Relaxed crystal structures

Sr2NiTeO6 (I4/m), relaxed in r2SCAN+U:
{"group": "I4/m", "cell": {"a": 5.559, "c": 8.035}, "sites": [["Sr", "4d", 0, 0.5, 0.25], ["Ni", "2a", 0, 0, 0], ["Te", "2b", 0, 0, 0.5], ["O", "4e", 0, 0, 0.2603], ["O", "8h", 0.2179, 0.3005, 0]]}
